Relaxed structures: Fm-3m Ag(110) on Pm-3m MgAg(110)

4 cells of Ag(110) on 3 of MgAg(110), with [1-10] along [1-11]; the film is strained by −1.4% and −1.4% in the plane and +1.6% along its normal. The learned potential PET-MAD placed the film on the substrate, for up to three pairs of terminations. DFT then relaxed up to 6 Å on each side of the interface, with the rest of the substrate held and the rest of the film rigid, and the same atoms of each slab alone.

The interface (Ag47Mg15), relaxed in r2SCAN+rVV10:
62
Lattice="3.2858 4.6468 0 -6.5716 4.6468 0 0 0 35.84" pbc="T T F"
Mg 0.001 0.001 7.1
Mg -3.285 4.648 7.1
Mg 0.001 4.648 7.1
Ag -1.642 2.325 7.317
Ag 1.644 2.325 7.317
Ag -1.642 6.972 7.317
Mg 0.001 2.321 9.532
Ag -4.929 4.645 9.457
Ag -1.643 4.645 9.457
Ag 1.643 4.645 9.457
Mg -3.285 6.968 9.532
Mg 0.001 6.968 9.532
Mg 0 0 11.796
Ag -1.643 2.323 11.796
Ag 1.643 2.323 11.796
Mg -3.286 4.647 11.796
Mg 0 4.647 11.796
Ag -1.643 6.97 11.796
Mg 0.004 2.321 14.109
Mg -0.07 6.908 14.076
Mg -3.213 7.03 14.081
Ag -1.742 4.599 14.197
Ag 1.647 4.645 14.184
Ag -4.827 4.692 14.205
Ag -1.85 2.221 16.278
Ag -4.716 7.062 16.289
Mg -0.04 4.426 16.436
Mg 0.043 0.214 16.453
Ag -1.633 6.966 16.476
Mg -3.275 4.642 16.738
Ag 0.017 5.941 18.624
Ag -3.265 7.965 18.627
Ag -1.557 3.538 18.67
Ag -4.976 5.721 18.675
Ag -0.817 1.128 20.006
Ag 0.853 3.482 20.007
Ag -4.093 3.487 20.076
Ag -2.439 5.768 20.075
Ag -1.608 3.445 21.544
Ag -4.926 5.807 21.545
Ag 0.024 5.783 21.532
Ag -3.272 8.115 21.533
Ag -0.804 1.136 22.991
Ag -4.088 3.464 22.991
Ag 0.841 3.467 22.991
Ag -2.446 5.786 22.991
Ag -1.624 3.463 24.469
Ag -4.91 5.787 24.469
Ag 0.019 5.787 24.469
Ag -3.267 8.11 24.469
Ag -0.802 1.143 25.92
Ag -4.088 3.467 25.92
Ag 0.841 3.467 25.92
Ag -2.445 5.79 25.92
Ag -1.626 3.464 27.428
Ag -4.912 5.788 27.428
Ag 0.017 5.788 27.428
Ag -3.269 8.111 27.428
Ag -0.806 1.142 28.789
Ag -4.092 3.465 28.789
Ag 0.837 3.465 28.789
Ag -2.449 5.788 28.789

The strained slab of Fm-3m Ag(110) alone (Ag32), relaxed in r2SCAN+rVV10:
32
Lattice="3.2858 4.6468 0 -6.5716 4.6468 0 0 0 24" pbc="T T F"
Ag -1.619 3.462 6.943
Ag -4.912 5.79 6.944
Ag 0.025 5.786 6.942
Ag -3.269 8.115 6.944
Ag -0.801 1.14 8.315
Ag -4.085 3.464 8.304
Ag 0.842 3.464 8.31
Ag -2.442 5.787 8.302
Ag -1.624 3.463 9.821
Ag -4.905 5.784 9.821
Ag 0.019 5.785 9.819
Ag -3.264 8.107 9.819
Ag -0.8 1.136 11.267
Ag -4.087 3.459 11.267
Ag 0.842 3.46 11.268
Ag -2.444 5.783 11.27
Ag -1.623 3.459 12.738
Ag -4.909 5.782 12.738
Ag 0.02 5.782 12.738
Ag -3.266 8.106 12.738
Ag -0.801 1.139 14.189
Ag -4.087 3.462 14.189
Ag 0.842 3.462 14.189
Ag -2.444 5.786 14.189
Ag -1.625 3.46 15.697
Ag -4.91 5.784 15.697
Ag 0.018 5.784 15.697
Ag -3.268 8.107 15.697
Ag -0.805 1.137 17.058
Ag -4.09 3.461 17.058
Ag 0.838 3.461 17.058
Ag -2.448 5.784 17.058
